Relaxed point defects in SrSiO3 (P-1)

Each is one defect in a periodic cell, named by the atoms that it adds and removes. Nearby atoms may have rearranged, and its site needn't be the most stable one. Unless it was free, the lattice is the bulk crystal's, which may come from another functional.

One interstitial P atom (O54PSi18Sr18, net moment 1 μB), relaxed in r2SCAN with the lattice free:
91
Lattice="-8.7898 -6.7588 -0.0102 -5.9074 3.2289 9.1708 -18.1674 9.9227 9.2121" pbc="T T T"
O -9.513 -6.238 1.237
O -5.735 1.515 2.289
O -9.404 -2.204 2.427
Si -10.325 -3.487 2.613
Si -7.101 0.757 2.65
Sr -4.219 -0.42 3.183
Sr -11.043 -0.339 3.2
O -8.137 1.801 3.445
O -6.818 -0.539 3.547
O -11.502 -3.038 3.682
P -12.118 -4.511 4.558
O -17.028 -0.626 5.548
O -9.956 -0.445 5.517
O -14.965 -3.133 5.552
O -13.167 3.721 5.611
O -11.869 1.37 5.721
O -5.218 1.048 5.835
Sr -7.507 -0.564 6.02
Sr -8.855 3.654 6.022
Sr -14.563 -0.715 6.063
Si -18.171 -0.018 6.506
Si -11.126 0.092 6.482
Si -12.933 2.404 6.486
Si -6.017 2.35 6.521
O -12.17 -1.104 6.739
O -14.333 1.651 6.766
O -10.505 5.61 6.752
O -7.483 1.761 6.862
O -17.584 0.583 7.94
O -10.559 0.701 7.912
O -12.187 2.723 7.945
O -19.083 2.692 7.976
O -15.944 7.231 7.973
O -15.462 3.995 8.427
O -8.418 4.1 8.49
O -14.952 -1.073 8.586
O -22.429 3.971 8.577
O -20.262 5.646 8.668
O -13.3 5.677 8.652
Si -18.47 1.525 9.023
Si -11.497 1.588 8.991
Si -16.783 8.237 9.024
Sr -12.552 -1.89 9.077
Sr -10.871 4.881 9.112
Sr -22.102 1.445 9.196
Sr -15.027 1.516 9.168
Sr -17.864 4.821 9.193
Si -16.102 -1.896 9.34
Sr -20.362 8.217 9.275
Si -21.367 4.792 9.449
Si -14.442 4.797 9.357
O -19.645 0.662 9.697
O -12.62 0.681 9.683
O -17.944 7.412 9.76
O -24.499 2.248 9.914
O -10.481 2.391 9.926
O -17.457 2.29 9.996
O -16.882 -0.86 10.418
O -13.806 3.636 10.402
O -15.334 5.727 10.449
O -20.668 3.672 10.493
O -22.241 5.758 10.501
O -25.362 4.603 11.508
O -22.424 0.742 11.577
O -18.478 4.712 11.623
O -20.631 7.58 11.664
Si -26.82 3.996 11.836
Si -19.898 4.008 11.93
Si -14.73 6.347 11.864
Si -21.674 6.384 11.922
Sr -20.101 0.3 12.209
Sr -25.239 6.96 12.329
Sr -18.287 7.069 12.325
Sr -24.026 2.679 12.362
O -27.637 5.248 12.566
O -20.908 5.104 12.677
O -19.673 2.685 12.807
O -15.847 6.96 12.844
O -17.907 9.48 12.801
O -22.844 6.916 12.882
O -25.966 6.925 14.814
O -21.282 9.304 14.753
O -24.738 4.539 14.919
Sr -21.756 6.784 15.174
Sr -18.809 9.376 15.226
Sr -28.481 7.013 15.346
Si -25.75 5.606 15.699
Si -22.436 9.794 15.756
O -27.171 4.913 16.017
O -23.441 8.567 16.005
O -23.349 12.6 17.13
